Relaxed structures from a DFT study of Si at the Σ3 (112)[1-10] symmetric tilt grain boundary in bcc Mo

They can include metastable forms and reference structures, such as a clean host or a free molecule. Learned potentials proposed many of the starting structures, and made any amorphous part.

A periodic cell (119 Mo and 1 Si atoms), relaxed in r2SCAN with the first 18 atoms held:
120
Lattice="8.9117 0 0 4.4559 8.186 0 0 0 25.8702" pbc="T T T"
Mo 2.228 0.467 0
Mo 6.684 0.467 0
Mo 2.228 3.196 0
Mo 6.684 3.196 0
Mo 6.684 5.924 0
Mo 11.14 5.924 0
Mo 4.456 2.271 1.358
Mo 8.912 2.271 1.358
Mo 4.456 5 1.358
Mo 8.912 5 1.358
Mo 4.456 7.728 1.358
Mo 8.912 7.728 1.358
Mo 4.456 2.271 24.513
Mo 8.912 2.271 24.513
Mo 4.456 5 24.513
Mo 8.912 5 24.513
Mo 4.456 7.728 24.513
Mo 8.912 7.728 24.513
Mo 2.226 1.375 2.616
Mo 6.684 1.375 2.616
Mo 6.684 4.102 2.614
Mo 11.138 4.102 2.614
Mo 6.683 6.832 2.615
Mo 11.139 6.832 2.614
Mo 4.454 0.452 3.902
Mo 8.909 0.453 3.907
Mo 4.454 3.182 3.903
Mo 8.91 3.183 3.903
Mo 4.454 5.908 3.901
Mo 8.91 5.905 3.906
Mo 2.222 2.278 5.186
Mo 6.683 2.279 5.186
Mo 6.681 5.009 5.188
Mo 11.137 5.01 5.187
Mo 6.681 7.734 5.185
Mo 11.136 7.733 5.185
Mo 4.453 1.375 6.479
Mo 8.909 1.375 6.468
Mo 4.453 4.102 6.48
Mo 8.909 4.093 6.494
Mo 4.454 6.835 6.474
Mo 8.91 6.831 6.476
Mo 2.235 0.473 7.765
Mo 6.673 0.473 7.765
Mo 2.22 3.202 7.765
Mo 6.688 3.201 7.766
Mo 6.685 5.926 7.767
Mo 11.135 5.925 7.767
Mo 4.453 2.301 9.046
Mo 4.453 5.014 9.046
Mo 4.452 7.743 9.032
Mo 8.909 7.748 9.049
Mo 8.909 2.271 9.088
Mo 8.909 5.044 9.062
Mo 2.234 1.376 10.326
Mo 6.671 1.377 10.327
Mo 6.68 4.104 10.334
Mo 11.136 4.104 10.335
Mo 6.648 6.843 10.35
Mo 11.167 6.842 10.351
Si 8.908 0.487 11.512
Mo 4.451 0.471 11.57
Mo 4.45 3.225 11.581
Mo 8.906 3.208 11.59
Mo 4.451 5.931 11.583
Mo 8.907 5.934 11.586
Mo 6.686 2.249 12.917
Mo 2.212 2.251 12.92
Mo 6.678 4.986 12.948
Mo 11.131 4.985 12.949
Mo 6.662 7.713 12.929
Mo 11.147 7.714 12.929
Mo 8.905 0.437 14.194
Mo 4.449 0.432 14.275
Mo 4.449 3.151 14.28
Mo 8.905 3.195 14.299
Mo 4.449 5.881 14.308
Mo 8.905 5.918 14.287
Mo 2.215 1.348 15.539
Mo 6.685 1.347 15.539
Mo 2.22 4.076 15.545
Mo 6.68 4.075 15.544
Mo 6.673 6.806 15.535
Mo 11.138 6.807 15.537
Mo 4.451 2.264 16.814
Mo 8.907 2.259 16.806
Mo 4.452 4.994 16.829
Mo 8.907 5.004 16.83
Mo 4.451 7.727 16.804
Mo 8.908 7.731 16.821
Mo 2.224 0.45 18.102
Mo 6.681 0.45 18.103
Mo 2.221 3.178 18.107
Mo 6.683 3.178 18.106
Mo 6.677 5.908 18.105
Mo 11.138 5.908 18.105
Mo 4.452 1.358 19.395
Mo 8.908 1.353 19.394
Mo 4.452 4.084 19.395
Mo 8.908 4.083 19.391
Mo 4.453 6.816 19.397
Mo 8.908 6.816 19.398
Mo 2.223 2.265 20.687
Mo 6.681 2.265 20.688
Mo 6.681 4.995 20.69
Mo 11.136 4.995 20.69
Mo 6.68 7.722 20.688
Mo 11.137 7.722 20.688
Mo 4.453 0.444 21.969
Mo 8.909 0.444 21.969
Mo 4.453 3.172 21.97
Mo 8.909 3.171 21.969
Mo 4.453 5.899 21.969
Mo 8.909 5.898 21.969
Mo 2.227 1.369 23.256
Mo 6.683 1.369 23.256
Mo 6.683 4.097 23.256
Mo 11.139 4.097 23.256
Mo 6.683 6.827 23.257
Mo 11.139 6.827 23.257

A periodic cell (119 Mo and 1 Si atoms), relaxed in r2SCAN with the first 18 atoms held:
120
Lattice="8.9117 0 0 4.4559 8.186 0 0 0 25.8702" pbc="T T T"
Mo 2.228 0.467 0
Mo 6.684 0.467 0
Mo 2.228 3.196 0
Mo 6.684 3.196 0
Mo 6.684 5.924 0
Mo 11.14 5.924 0
Mo 4.456 2.271 1.358
Mo 8.912 2.271 1.358
Mo 4.456 5 1.358
Mo 8.912 5 1.358
Mo 4.456 7.728 1.358
Mo 8.912 7.728 1.358
Mo 4.456 2.271 24.513
Mo 8.912 2.271 24.513
Mo 4.456 5 24.513
Mo 8.912 5 24.513
Mo 4.456 7.728 24.513
Mo 8.912 7.728 24.513
Mo 2.227 1.368 2.618
Mo 6.683 1.371 2.616
Mo 6.684 4.101 2.615
Mo 11.139 4.1 2.617
Mo 6.683 6.826 2.612
Mo 11.139 6.825 2.621
Mo 4.453 0.445 3.903
Mo 8.912 0.445 3.903
Mo 4.452 3.175 3.901
Mo 8.913 3.175 3.901
Mo 4.455 5.907 3.902
Mo 8.909 5.906 3.903
Mo 2.225 2.267 5.175
Mo 6.681 2.267 5.186
Mo 6.681 4.995 5.189
Mo 11.137 4.986 5.198
Mo 6.682 7.727 5.188
Mo 11.137 7.723 5.183
Mo 4.462 1.362 6.469
Mo 8.902 1.362 6.469
Mo 4.447 4.095 6.469
Mo 8.916 4.095 6.469
Mo 4.451 6.816 6.473
Mo 8.913 6.816 6.473
Mo 2.225 0.451 7.743
Mo 6.683 0.445 7.763
Mo 2.227 3.162 7.792
Mo 6.682 3.183 7.765
Mo 6.682 5.9 7.764
Mo 11.138 5.933 7.775
Mo 4.467 2.278 9.026
Mo 8.895 2.278 9.026
Mo 4.456 5.002 9.041
Mo 8.906 5.001 9.041
Mo 4.483 7.748 9.061
Mo 8.878 7.749 9.06
Si 2.224 1.347 10.319
Mo 6.68 1.34 10.323
Mo 6.68 4.071 10.328
Mo 11.135 4.087 10.315
Mo 6.68 6.792 10.322
Mo 11.136 6.796 10.328
Mo 4.457 0.428 11.576
Mo 8.9 0.428 11.574
Mo 4.422 3.142 11.555
Mo 8.935 3.14 11.556
Mo 4.446 5.893 11.583
Mo 8.911 5.893 11.582
Mo 2.222 2.262 12.915
Mo 6.676 2.262 12.929
Mo 6.676 4.966 12.919
Mo 11.132 4.986 12.934
Mo 6.676 7.721 12.904
Mo 11.134 7.718 12.924
Mo 4.448 0.472 14.283
Mo 8.906 0.474 14.282
Mo 4.45 3.2 14.283
Mo 8.904 3.202 14.283
Mo 4.447 5.925 14.288
Mo 8.907 5.926 14.288
Mo 2.223 1.366 15.534
Mo 6.679 1.364 15.531
Mo 6.678 4.092 15.54
Mo 11.134 4.089 15.536
Mo 6.678 6.829 15.522
Mo 11.135 6.824 15.54
Mo 4.452 2.291 16.823
Mo 8.908 2.292 16.823
Mo 4.454 5.022 16.824
Mo 8.905 5.021 16.823
Mo 4.454 7.75 16.822
Mo 8.906 7.75 16.822
Mo 2.225 0.464 18.103
Mo 6.681 0.465 18.105
Mo 2.224 3.193 18.103
Mo 6.68 3.193 18.105
Mo 6.68 5.922 18.107
Mo 11.136 5.921 18.104
Mo 4.452 1.37 19.398
Mo 8.909 1.37 19.398
Mo 4.452 4.099 19.397
Mo 8.909 4.1 19.397
Mo 4.453 6.828 19.398
Mo 8.909 6.827 19.397
Mo 2.225 2.276 20.688
Mo 6.681 2.276 20.688
Mo 6.681 5.005 20.687
Mo 11.137 5.005 20.689
Mo 6.681 7.733 20.688
Mo 11.137 7.733 20.688
Mo 4.454 0.451 21.969
Mo 8.91 0.451 21.97
Mo 4.454 3.18 21.97
Mo 8.909 3.18 21.97
Mo 4.454 5.908 21.969
Mo 8.91 5.908 21.97
Mo 2.228 1.373 23.257
Mo 6.683 1.373 23.257
Mo 6.683 4.101 23.258
Mo 11.139 4.101 23.257
Mo 6.684 6.83 23.257
Mo 11.139 6.83 23.257

A periodic cell (119 Mo and 1 Si atoms), relaxed in r2SCAN with the first 18 atoms held:
120
Lattice="8.9117 0 0 4.4559 8.186 0 0 0 25.8702" pbc="T T T"
Mo 2.228 0.467 0
Mo 6.684 0.467 0
Mo 2.228 3.196 0
Mo 6.684 3.196 0
Mo 6.684 5.924 0
Mo 11.14 5.924 0
Mo 4.456 2.271 1.358
Mo 8.912 2.271 1.358
Mo 4.456 5 1.358
Mo 8.912 5 1.358
Mo 4.456 7.728 1.358
Mo 8.912 7.728 1.358
Mo 4.456 2.271 24.513
Mo 8.912 2.271 24.513
Mo 4.456 5 24.513
Mo 8.912 5 24.513
Mo 4.456 7.728 24.513
Mo 8.912 7.728 24.513
Mo 2.228 1.373 2.615
Mo 6.683 1.372 2.615
Mo 6.682 4.102 2.614
Mo 11.139 4.101 2.613
Mo 6.684 6.831 2.615
Mo 11.139 6.83 2.614
Mo 4.454 0.449 3.901
Mo 8.91 0.448 3.9
Mo 4.454 3.177 3.902
Mo 8.91 3.177 3.902
Mo 4.452 5.905 3.901
Mo 8.91 5.905 3.901
Mo 2.224 2.271 5.184
Mo 6.681 2.273 5.185
Mo 6.681 5.002 5.183
Mo 11.136 5.002 5.186
Mo 6.681 7.728 5.182
Mo 11.136 7.729 5.186
Mo 4.454 1.367 6.477
Mo 8.909 1.367 6.476
Mo 4.452 4.097 6.475
Mo 8.91 4.097 6.475
Mo 4.455 6.828 6.475
Mo 8.907 6.827 6.476
Mo 2.226 0.464 7.764
Mo 6.682 0.462 7.766
Mo 2.225 3.189 7.763
Mo 6.681 3.192 7.77
Mo 6.682 5.917 7.771
Mo 11.137 5.916 7.778
Mo 4.458 2.286 9.042
Mo 8.903 2.286 9.042
Mo 4.449 5.017 9.045
Mo 8.911 5.016 9.045
Mo 4.455 7.745 9.054
Mo 8.906 7.746 9.053
Mo 2.221 1.371 10.348
Mo 6.679 1.364 10.339
Mo 2.223 4.081 10.33
Mo 6.679 4.086 10.337
Mo 6.679 6.812 10.329
Mo 11.135 6.832 10.341
Mo 4.433 0.469 11.6
Mo 8.922 0.469 11.598
Mo 4.436 3.178 11.584
Mo 8.919 3.18 11.586
Mo 4.445 5.913 11.584
Mo 8.911 5.913 11.583
Si 2.22 2.217 12.937
Mo 6.676 2.249 12.939
Mo 11.131 4.946 12.938
Mo 6.675 4.996 12.938
Mo 6.676 7.686 12.938
Mo 11.134 7.711 12.938
Mo 4.433 0.458 14.273
Mo 8.92 0.458 14.274
Mo 4.436 3.167 14.287
Mo 8.917 3.167 14.285
Mo 4.444 5.902 14.287
Mo 8.91 5.903 14.287
Mo 2.22 1.364 15.526
Mo 6.678 1.356 15.535
Mo 2.221 4.072 15.541
Mo 6.678 4.08 15.536
Mo 6.678 6.805 15.545
Mo 11.133 6.824 15.532
Mo 4.457 2.279 16.83
Mo 8.902 2.278 16.831
Mo 4.448 5.01 16.827
Mo 8.911 5.009 16.827
Mo 4.454 7.737 16.819
Mo 8.905 7.738 16.819
Mo 2.225 0.458 18.108
Mo 6.68 0.455 18.106
Mo 2.225 3.182 18.109
Mo 6.68 3.186 18.102
Mo 6.681 5.91 18.102
Mo 11.136 5.909 18.093
Mo 4.453 1.362 19.395
Mo 8.909 1.362 19.395
Mo 4.451 4.091 19.397
Mo 8.91 4.091 19.397
Mo 4.455 6.823 19.397
Mo 8.907 6.823 19.396
Mo 2.224 2.268 20.688
Mo 6.681 2.271 20.688
Mo 6.681 4.999 20.688
Mo 11.137 5 20.687
Mo 6.681 7.725 20.69
Mo 11.136 7.726 20.686
Mo 4.454 0.446 21.97
Mo 8.91 0.445 21.971
Mo 4.454 3.175 21.969
Mo 8.909 3.175 21.969
Mo 4.453 5.902 21.97
Mo 8.91 5.902 21.971
Mo 2.228 1.371 23.257
Mo 6.683 1.37 23.256
Mo 6.683 4.099 23.258
Mo 11.139 4.099 23.257
Mo 6.684 6.829 23.256
Mo 11.139 6.827 23.257

A periodic cell (120 Mo and 1 Si atoms), relaxed in r2SCAN with the first 18 atoms held:
121
Lattice="8.9117 0 0 4.4559 8.186 0 0 0 25.8702" pbc="T T T"
Mo 2.228 0.467 0
Mo 6.684 0.467 0
Mo 2.228 3.196 0
Mo 6.684 3.196 0
Mo 6.684 5.924 0
Mo 11.14 5.924 0
Mo 4.456 2.271 1.358
Mo 8.912 2.271 1.358
Mo 4.456 5 1.358
Mo 8.912 5 1.358
Mo 4.456 7.728 1.358
Mo 8.912 7.728 1.358
Mo 4.456 2.271 24.513
Mo 8.912 2.271 24.513
Mo 4.456 5 24.513
Mo 8.912 5 24.513
Mo 4.456 7.728 24.513
Mo 8.912 7.728 24.513
Mo 2.227 1.37 2.6
Mo 6.681 1.37 2.599
Mo 6.682 4.099 2.599
Mo 11.138 4.098 2.601
Mo 6.682 6.827 2.598
Mo 11.138 6.827 2.6
Mo 4.451 0.444 3.881
Mo 8.908 0.446 3.881
Mo 4.451 3.172 3.881
Mo 8.908 3.173 3.877
Mo 4.451 5.901 3.881
Mo 8.91 5.899 3.883
Mo 2.223 2.265 5.157
Mo 6.676 2.264 5.152
Mo 6.679 4.995 5.153
Mo 11.133 4.992 5.157
Mo 6.68 7.725 5.153
Mo 11.132 7.722 5.15
Mo 4.445 1.363 6.439
Mo 8.907 1.363 6.43
Mo 4.449 4.086 6.436
Mo 8.906 4.085 6.439
Mo 4.454 6.817 6.425
Mo 8.901 6.822 6.439
Mo 6.669 0.449 7.71
Mo 2.219 0.458 7.743
Mo 2.223 3.173 7.744
Mo 6.682 3.182 7.711
Mo 6.684 5.911 7.717
Mo 11.124 5.901 7.717
Mo 4.444 7.698 8.928
Mo 4.453 2.276 9.002
Mo 8.913 2.265 9
Mo 4.456 5.007 8.987
Mo 8.9 5.014 8.98
Mo 8.886 7.746 9.008
Mo 6.658 1.365 10.257
Mo 2.248 4.095 10.289
Mo 6.714 4.111 10.26
Mo 6.681 6.825 10.304
Mo 11.082 6.776 10.261
Mo 2.199 1.369 10.371
Mo 8.716 0.243 11.347
Mo 4.634 3.259 11.507
Mo 8.927 3.311 11.474
Mo 4.46 0.467 11.557
Mo 4.461 5.885 11.56
Mo 8.908 5.958 11.556
Si 9.68 1.571 12.939
Mo 6.821 2.197 12.938
Mo 2.82 2.493 12.932
Mo 6.741 4.987 12.937
Mo 11.15 5.084 12.938
Mo 6.675 7.706 12.937
Mo 11.062 7.714 12.939
Mo 4.459 0.462 14.315
Mo 4.461 5.879 14.309
Mo 8.907 5.955 14.316
Mo 4.632 3.253 14.366
Mo 8.924 3.308 14.401
Mo 8.714 0.238 14.525
Mo 2.196 1.367 15.5
Mo 6.657 1.363 15.615
Mo 2.247 4.094 15.583
Mo 6.713 4.109 15.613
Mo 6.679 6.823 15.569
Mo 11.08 6.774 15.613
Mo 4.453 2.273 16.871
Mo 8.911 2.263 16.873
Mo 4.454 5.004 16.885
Mo 8.899 5.012 16.894
Mo 4.443 7.696 16.945
Mo 8.885 7.745 16.864
Mo 2.217 0.455 18.128
Mo 2.221 3.17 18.128
Mo 6.667 0.446 18.162
Mo 6.68 3.179 18.161
Mo 6.682 5.909 18.156
Mo 11.123 5.899 18.154
Mo 4.444 1.36 19.433
Mo 8.906 1.361 19.442
Mo 4.449 4.084 19.435
Mo 8.905 4.083 19.433
Mo 4.454 6.815 19.447
Mo 8.9 6.82 19.433
Mo 2.223 2.264 20.714
Mo 6.676 2.264 20.72
Mo 6.679 4.994 20.719
Mo 11.132 4.99 20.714
Mo 6.68 7.724 20.719
Mo 11.132 7.722 20.722
Mo 4.451 0.442 21.99
Mo 8.908 0.445 21.99
Mo 4.451 3.17 21.99
Mo 8.907 3.172 21.994
Mo 4.451 5.9 21.989
Mo 8.909 5.899 21.989
Mo 2.227 1.369 23.271
Mo 6.681 1.369 23.273
Mo 6.682 4.097 23.272
Mo 11.139 4.097 23.27
Mo 6.683 6.826 23.272
Mo 11.138 6.825 23.271

A slab (119 Mo and 1 Si atoms), relaxed in r2SCAN with the first 18 atoms held:
120
Lattice="8.9117 0 0 4.4559 8.186 0 0 0 37.14" pbc="T T F"
Mo 4.454 2.361 16.59
Mo 8.91 2.361 16.59
Mo 4.454 5.09 16.59
Mo 8.91 5.09 16.59
Mo 4.454 7.818 16.59
Mo 8.91 7.818 16.59
Mo 2.226 0.507 17.919
Mo 6.682 0.507 17.919
Mo 2.226 3.236 17.919
Mo 6.682 3.236 17.919
Mo 6.682 5.965 17.919
Mo 11.138 5.965 17.919
Mo 4.454 2.205 19.281
Mo 8.91 2.205 19.281
Mo 4.454 4.934 19.281
Mo 8.91 4.934 19.281
Mo 4.454 7.663 19.281
Mo 8.91 7.663 19.281
Mo 4.452 0.481 6.512
Mo 8.908 0.481 6.512
Mo 4.452 3.21 6.512
Mo 8.908 3.21 6.512
Mo 4.452 5.939 6.512
Mo 8.908 5.938 6.512
Mo 2.224 1.406 7.586
Mo 6.68 1.406 7.586
Mo 6.68 4.135 7.586
Mo 11.136 4.134 7.586
Mo 6.68 6.863 7.586
Mo 11.136 6.863 7.586
Mo 4.454 2.391 8.879
Mo 8.91 2.391 8.879
Mo 4.454 5.12 8.879
Mo 8.91 5.12 8.879
Mo 4.454 7.848 8.879
Mo 8.91 7.848 8.879
Mo 2.227 0.546 10.158
Mo 6.682 0.546 10.158
Mo 2.226 3.274 10.158
Mo 6.682 3.275 10.159
Mo 6.682 6.003 10.158
Mo 11.138 6.003 10.159
Mo 4.454 1.45 11.486
Mo 8.91 1.45 11.486
Mo 4.454 4.178 11.486
Mo 8.91 4.178 11.486
Mo 4.454 6.907 11.486
Mo 8.91 6.907 11.486
Mo 2.226 2.341 12.753
Mo 6.682 2.341 12.752
Mo 6.682 5.07 12.752
Mo 11.138 5.069 12.752
Mo 6.682 7.798 12.753
Mo 11.138 7.798 12.752
Mo 4.454 0.535 14.035
Mo 8.91 0.535 14.035
Mo 4.454 3.264 14.035
Mo 8.91 3.264 14.035
Mo 4.454 5.993 14.035
Mo 8.91 5.993 14.035
Mo 2.226 1.451 15.311
Mo 6.682 1.451 15.311
Mo 6.682 4.179 15.311
Mo 11.138 4.179 15.311
Mo 6.682 6.908 15.312
Mo 11.138 6.908 15.311
Mo 2.226 1.329 20.531
Mo 6.682 1.326 20.534
Mo 2.226 4.055 20.534
Mo 6.682 4.055 20.532
Mo 6.682 6.787 20.538
Mo 11.138 6.786 20.534
Mo 4.455 0.403 21.829
Mo 8.909 0.402 21.829
Mo 4.454 3.13 21.833
Mo 8.91 3.129 21.832
Mo 4.453 5.856 21.829
Mo 8.91 5.856 21.829
Mo 2.226 2.229 23.108
Mo 6.683 2.231 23.104
Mo 6.682 4.959 23.103
Mo 11.138 4.963 23.102
Mo 6.682 7.683 23.096
Mo 11.138 7.685 23.105
Mo 4.456 1.305 24.397
Mo 8.909 1.305 24.397
Mo 4.452 4.038 24.397
Mo 8.913 4.038 24.397
Mo 4.455 6.77 24.395
Mo 8.91 6.77 24.395
Mo 2.226 3.144 25.643
Mo 2.227 0.415 25.661
Mo 6.682 0.41 25.662
Mo 6.682 3.136 25.669
Mo 6.683 5.869 25.668
Mo 11.138 5.865 25.68
Mo 4.462 2.245 26.979
Mo 8.902 2.246 26.978
Mo 4.447 4.972 26.982
Mo 8.915 4.973 26.982
Mo 4.447 7.694 26.998
Mo 8.917 7.695 26.998
Mo 2.225 1.321 28.168
Mo 6.682 1.359 28.268
Mo 2.227 4.052 28.281
Mo 6.682 4.088 28.266
Mo 6.682 6.792 28.265
Mo 11.138 6.841 28.298
Mo 4.461 3.129 29.544
Mo 8.902 3.131 29.544
Mo 4.403 0.414 29.579
Mo 8.961 0.415 29.578
Mo 4.44 5.836 29.56
Mo 8.925 5.838 29.56
Si 2.226 2.163 30.589
Mo 6.684 2.178 30.637
Mo 6.68 4.882 30.637
Mo 11.138 4.855 30.61
Mo 6.681 7.625 30.607
Mo 11.14 7.709 30.632

A slab (120 Mo and 1 Si atoms), relaxed in r2SCAN with the first 18 atoms held:
121
Lattice="8.9117 0 0 4.4559 8.186 0 0 0 37.14" pbc="T T F"
Mo 4.454 2.361 16.59
Mo 8.91 2.361 16.59
Mo 4.454 5.09 16.59
Mo 8.91 5.09 16.59
Mo 4.454 7.818 16.59
Mo 8.91 7.818 16.59
Mo 2.226 0.507 17.919
Mo 6.682 0.507 17.919
Mo 2.226 3.236 17.919
Mo 6.682 3.236 17.919
Mo 6.682 5.965 17.919
Mo 11.138 5.965 17.919
Mo 4.454 2.205 19.281
Mo 8.91 2.205 19.281
Mo 4.454 4.934 19.281
Mo 8.91 4.934 19.281
Mo 4.454 7.663 19.281
Mo 8.91 7.663 19.281
Mo 4.452 0.484 6.51
Mo 8.908 0.484 6.51
Mo 4.452 3.213 6.51
Mo 8.908 3.213 6.51
Mo 4.452 5.941 6.51
Mo 8.908 5.941 6.51
Mo 2.224 1.408 7.585
Mo 6.681 1.409 7.585
Mo 6.68 4.137 7.585
Mo 11.136 4.137 7.585
Mo 6.68 6.866 7.585
Mo 11.136 6.866 7.585
Mo 4.454 2.394 8.878
Mo 8.91 2.394 8.878
Mo 4.454 5.122 8.878
Mo 8.91 5.122 8.878
Mo 4.454 7.851 8.878
Mo 8.91 7.851 8.878
Mo 2.227 0.548 10.157
Mo 6.682 0.548 10.157
Mo 2.226 3.277 10.157
Mo 6.682 3.277 10.157
Mo 6.682 6.005 10.157
Mo 11.138 6.005 10.157
Mo 4.454 1.451 11.486
Mo 8.91 1.451 11.485
Mo 4.454 4.18 11.485
Mo 8.91 4.18 11.485
Mo 4.454 6.909 11.485
Mo 8.91 6.909 11.485
Mo 2.226 2.342 12.752
Mo 6.682 2.342 12.752
Mo 6.682 5.071 12.752
Mo 11.138 5.071 12.752
Mo 6.682 7.799 12.752
Mo 11.138 7.799 12.752
Mo 4.455 0.536 14.034
Mo 8.91 0.537 14.034
Mo 4.454 3.265 14.034
Mo 8.91 3.265 14.034
Mo 4.454 5.994 14.034
Mo 8.91 5.994 14.034
Mo 2.227 1.451 15.311
Mo 6.682 1.452 15.311
Mo 6.683 4.18 15.311
Mo 11.138 4.18 15.311
Mo 6.682 6.909 15.311
Mo 11.138 6.909 15.311
Mo 2.226 1.326 20.534
Mo 6.682 1.326 20.535
Mo 2.226 4.057 20.535
Mo 6.682 4.056 20.535
Mo 6.681 6.785 20.534
Mo 11.138 6.785 20.534
Mo 4.454 0.398 21.831
Mo 8.91 0.399 21.831
Mo 4.454 3.129 21.829
Mo 8.91 3.127 21.833
Mo 4.454 5.858 21.833
Mo 8.909 5.858 21.83
Mo 2.227 2.23 23.102
Mo 6.681 2.23 23.103
Mo 6.681 4.957 23.099
Mo 11.139 4.957 23.099
Mo 6.682 7.687 23.106
Mo 11.138 7.686 23.105
Mo 4.455 1.316 24.393
Mo 8.91 1.305 24.401
Mo 4.455 4.037 24.398
Mo 8.91 4.033 24.398
Mo 4.454 6.766 24.401
Mo 8.91 6.763 24.394
Mo 2.224 0.415 25.662
Mo 6.684 0.415 25.662
Mo 2.226 3.144 25.665
Mo 6.683 3.143 25.666
Mo 6.672 5.868 25.67
Mo 11.148 5.868 25.67
Mo 8.91 7.681 26.949
Mo 4.453 2.242 26.987
Mo 8.91 2.232 26.999
Mo 4.454 4.965 27
Mo 8.909 4.964 26.986
Mo 4.454 7.695 27.009
Mo 2.223 1.355 28.255
Mo 6.685 1.356 28.255
Mo 6.684 4.086 28.273
Mo 11.135 4.086 28.273
Mo 6.672 6.81 28.263
Mo 11.148 6.81 28.262
Mo 4.453 0.324 29.442
Mo 8.909 5.811 29.531
Mo 8.909 0.366 29.607
Mo 4.453 3.126 29.601
Mo 8.909 3.107 29.558
Mo 4.452 5.857 29.583
Mo 6.709 4.934 30.646
Mo 11.109 4.932 30.646
Mo 2.251 2.181 30.672
Mo 6.656 2.183 30.671
Mo 6.748 7.673 30.684
Mo 11.069 7.676 30.683
Si 4.453 1.353 31.723

A slab (119 Mo and 1 Si atoms), relaxed in r2SCAN with the first 18 atoms held:
120
Lattice="8.9117 0 0 4.4559 8.186 0 0 0 37.14" pbc="T T F"
Mo 4.454 2.361 16.59
Mo 8.91 2.361 16.59
Mo 4.454 5.09 16.59
Mo 8.91 5.09 16.59
Mo 4.454 7.818 16.59
Mo 8.91 7.818 16.59
Mo 2.226 0.507 17.919
Mo 6.682 0.507 17.919
Mo 2.226 3.236 17.919
Mo 6.682 3.236 17.919
Mo 6.682 5.965 17.919
Mo 11.138 5.965 17.919
Mo 4.454 2.205 19.281
Mo 8.91 2.205 19.281
Mo 4.454 4.934 19.281
Mo 8.91 4.934 19.281
Mo 4.454 7.663 19.281
Mo 8.91 7.663 19.281
Mo 4.453 0.486 6.51
Mo 4.449 3.189 6.509
Mo 8.906 3.161 6.536
Mo 4.451 5.932 6.54
Mo 8.909 6.016 6.515
Si 8.907 0.469 6.556
Mo 2.231 1.437 7.598
Mo 6.672 1.439 7.6
Mo 6.694 4.144 7.584
Mo 11.122 4.143 7.584
Mo 6.629 6.909 7.565
Mo 11.187 6.909 7.567
Mo 8.909 5.151 8.848
Mo 4.452 2.396 8.879
Mo 8.909 2.361 8.863
Mo 4.453 5.101 8.88
Mo 8.909 7.854 8.877
Mo 4.452 7.816 8.975
Mo 6.688 6.003 10.148
Mo 11.13 6.003 10.148
Mo 2.232 0.554 10.168
Mo 6.675 0.555 10.168
Mo 2.218 3.282 10.163
Mo 6.687 3.282 10.164
Mo 4.453 1.448 11.477
Mo 8.91 1.456 11.502
Mo 4.454 4.18 11.479
Mo 8.909 4.175 11.467
Mo 4.454 6.911 11.486
Mo 8.91 6.909 11.484
Mo 2.223 2.345 12.752
Mo 6.684 2.346 12.752
Mo 6.681 5.077 12.755
Mo 11.138 5.077 12.755
Mo 6.683 7.798 12.752
Mo 11.135 7.798 12.752
Mo 4.454 0.537 14.035
Mo 8.909 0.534 14.031
Mo 4.454 3.267 14.035
Mo 8.909 3.271 14.036
Mo 4.454 5.991 14.041
Mo 8.91 5.992 14.032
Mo 2.226 1.452 15.31
Mo 6.682 1.452 15.31
Mo 6.682 4.179 15.314
Mo 11.137 4.179 15.313
Mo 6.683 6.911 15.315
Mo 11.137 6.91 15.315
Mo 2.226 1.325 20.534
Mo 6.683 1.325 20.534
Mo 2.227 4.054 20.534
Mo 6.683 4.054 20.534
Mo 6.683 6.783 20.534
Mo 11.138 6.783 20.534
Mo 4.455 0.398 21.832
Mo 8.911 0.398 21.832
Mo 4.455 3.126 21.832
Mo 8.911 3.126 21.832
Mo 4.455 5.855 21.831
Mo 8.911 5.856 21.832
Mo 2.228 2.227 23.103
Mo 6.684 2.227 23.103
Mo 6.684 4.956 23.103
Mo 11.139 4.956 23.103
Mo 6.684 7.684 23.103
Mo 11.14 7.684 23.103
Mo 4.456 1.303 24.397
Mo 8.912 1.304 24.397
Mo 4.456 4.032 24.397
Mo 8.912 4.032 24.397
Mo 4.456 6.761 24.397
Mo 8.912 6.761 24.397
Mo 2.228 0.409 25.66
Mo 6.684 0.409 25.66
Mo 2.228 3.137 25.66
Mo 6.684 3.137 25.66
Mo 6.684 5.866 25.66
Mo 11.14 5.866 25.66
Mo 4.456 2.235 26.988
Mo 8.912 2.235 26.988
Mo 4.456 4.964 26.988
Mo 8.912 4.964 26.988
Mo 4.456 7.693 26.988
Mo 8.912 7.693 26.988
Mo 2.228 1.352 28.265
Mo 6.684 1.352 28.265
Mo 2.228 4.081 28.265
Mo 6.684 4.081 28.265
Mo 6.684 6.81 28.265
Mo 11.14 6.81 28.265
Mo 4.456 0.368 29.557
Mo 8.911 0.368 29.557
Mo 4.455 3.097 29.557
Mo 8.912 3.097 29.557
Mo 4.456 5.825 29.557
Mo 8.911 5.825 29.557
Mo 2.228 2.172 30.635
Mo 6.684 2.175 30.635
Mo 6.684 4.9 30.634
Mo 11.14 4.903 30.634
Mo 6.684 7.632 30.634
Mo 11.14 7.629 30.635
